Relaxed structures: C2/m Ni3Sn4(001) on Fm-3m ThSe(100)

3 cells of Ni3Sn4(001) on 4 of ThSe(100), with [130] along [011]; the film is strained by −2.2% and −2.3% in the plane and +2.3% along its normal. The learned potential PET-MAD placed the film on the substrate, for up to three pairs of terminations. DFT then relaxed up to 6 Å on each side of the interface, with the rest of the substrate held and the rest of the film rigid, and the same atoms of each slab alone.

The interface (27 Ni, 16 Se, 36 Sn and 16 Th atoms), relaxed in r2SCAN+rVV10:
95
Lattice="8.3811 0 0 0 8.3811 0 0 0 40.32" pbc="T T F"
Se 0.02 4.12 7.408
Se 4.21 4.12 7.408
Se 0.02 8.31 7.408
Se 4.21 8.31 7.408
Th 2.115 2.022 8.015
Th 6.306 2.022 8.015
Th 2.115 6.213 8.015
Th 6.306 6.213 8.015
Th 0.011 4.158 10.503
Th 4.202 4.158 10.503
Th 0.011 8.348 10.503
Th 4.202 8.348 10.503
Se 2.107 2.063 10.869
Se 6.298 2.063 10.869
Se 2.107 6.253 10.869
Se 6.298 6.253 10.869
Se 4.211 4.184 13.498
Se 0.014 4.167 13.685
Th 2.147 6.237 13.718
Se 4.198 8.355 13.652
Th 2.172 2.117 13.772
Th 6.233 2.111 13.834
Th 6.261 6.242 13.777
Se 0.013 8.379 13.833
Th 4.269 4.131 16.546
Se 2.061 6.326 16.565
Se 2.143 2.053 16.706
Se 6.357 6.244 16.714
Se 6.338 2.073 16.852
Th 4.232 8.36 16.909
Th 0.043 4.178 17.002
Th 8.38 0.017 17.257
Ni 6.276 2.064 19.273
Ni 0.686 4.74 19.523
Sn 3.3 5.022 19.459
Ni 3.576 7.658 19.476
Sn 0.528 2.209 19.602
Sn 6.105 7.821 19.58
Sn 3.784 1.781 19.962
Sn 6.555 4.552 19.978
Sn 1.077 7.24 20.072
Ni 7.79 0.529 21.076
Ni 2.192 3.344 21.107
Ni 4.982 6.149 21.092
Sn 6.134 2.193 21.93
Sn 0.537 4.952 22.094
Sn 3.373 7.799 22.068
Sn 3.865 4.471 22.623
Sn 1.074 1.662 22.66
Ni 3.684 1.88 22.75
Ni 6.447 4.644 22.748
Sn 6.662 7.253 22.659
Ni 0.882 7.447 22.747
Ni 2.522 0.213 24.443
Ni 5.316 3.007 24.443
Ni 8.11 5.801 24.443
Sn 5.122 0.411 24.562
Sn 7.916 3.204 24.562
Sn 2.329 5.998 24.562
Sn 2.85 2.687 25.207
Sn 5.643 5.481 25.207
Sn 0.056 8.274 25.207
Ni 6.822 1.519 26.168
Ni 1.235 4.312 26.168
Ni 4.028 7.106 26.168
Sn 2.415 0.354 27.131
Sn 5.209 3.147 27.131
Sn 8.003 5.941 27.131
Sn 0.145 2.627 27.772
Sn 2.939 5.42 27.772
Sn 5.732 8.214 27.772
Ni 8.331 0.031 27.896
Ni 2.743 2.825 27.896
Ni 5.537 5.619 27.896
Ni 1.6 1.173 29.562
Ni 4.394 3.967 29.562
Ni 7.187 6.76 29.562
Sn 4.181 1.384 29.717
Sn 6.975 4.178 29.717
Sn 1.388 6.971 29.717
Sn 7.504 0.856 30.27
Sn 1.917 3.65 30.27
Sn 4.711 6.443 30.27
Ni 5.86 2.497 31.28
Ni 0.273 5.291 31.28
Ni 3.067 8.085 31.28
Sn 1.477 1.293 32.379
Sn 4.271 4.087 32.379
Sn 7.064 6.88 32.379
Ni 7.345 1.01 32.747
Ni 1.758 3.804 32.747
Ni 4.551 6.598 32.747
Sn 4.803 0.761 32.881
Sn 7.597 3.555 32.881
Sn 2.01 6.349 32.881

The strained slab of C2/m Ni3Sn4(001) alone (27 Ni and 36 Sn atoms), relaxed in r2SCAN+rVV10:
63
Lattice="8.3811 0 0 0 8.3811 0 0 0 26.88" pbc="T T F"
Sn 0.443 2.296 6.751
Sn 3.237 5.09 6.751
Sn 6.031 7.883 6.751
Ni 6.288 2.038 6.875
Ni 0.701 4.832 6.875
Ni 3.494 7.626 6.875
Sn 3.785 1.748 7.277
Sn 6.579 4.542 7.277
Sn 0.991 7.335 7.277
Ni 7.766 0.561 8.337
Ni 2.178 3.355 8.337
Ni 4.972 6.149 8.337
Sn 6.121 2.206 9.344
Sn 0.533 4.999 9.344
Sn 3.327 7.793 9.344
Sn 1.051 1.689 9.894
Sn 3.845 4.482 9.894
Sn 6.639 7.276 9.894
Ni 3.631 1.901 10.047
Ni 6.425 4.695 10.047
Ni 0.838 7.488 10.047
Ni 2.498 0.237 11.716
Ni 5.291 3.031 11.716
Ni 8.085 5.825 11.716
Sn 5.097 0.434 11.835
Sn 7.891 3.228 11.835
Sn 2.304 6.022 11.835
Sn 2.825 2.711 12.48
Sn 5.618 5.504 12.48
Sn 0.031 8.298 12.48
Ni 6.797 1.542 13.442
Ni 1.21 4.336 13.442
Ni 4.003 7.13 13.442
Sn 2.39 0.378 14.404
Sn 5.184 3.171 14.404
Sn 7.978 5.965 14.404
Sn 0.12 2.651 15.046
Sn 2.914 5.444 15.046
Sn 5.707 8.238 15.046
Ni 8.306 0.055 15.169
Ni 2.718 2.849 15.169
Ni 5.512 5.642 15.169
Ni 1.575 1.197 16.835
Ni 4.369 3.99 16.835
Ni 7.162 6.784 16.835
Sn 4.156 1.408 16.99
Sn 6.95 4.202 16.99
Sn 1.363 6.995 16.99
Sn 7.479 0.88 17.544
Sn 1.892 3.674 17.544
Sn 4.686 6.467 17.544
Ni 5.835 2.521 18.553
Ni 0.248 5.315 18.553
Ni 3.042 8.108 18.553
Sn 1.452 1.317 19.652
Sn 4.246 4.111 19.652
Sn 7.04 6.904 19.652
Ni 7.32 1.034 20.02
Ni 1.733 3.828 20.02
Ni 4.526 6.621 20.02
Sn 4.778 0.785 20.154
Sn 7.572 3.579 20.154
Sn 1.985 6.372 20.154
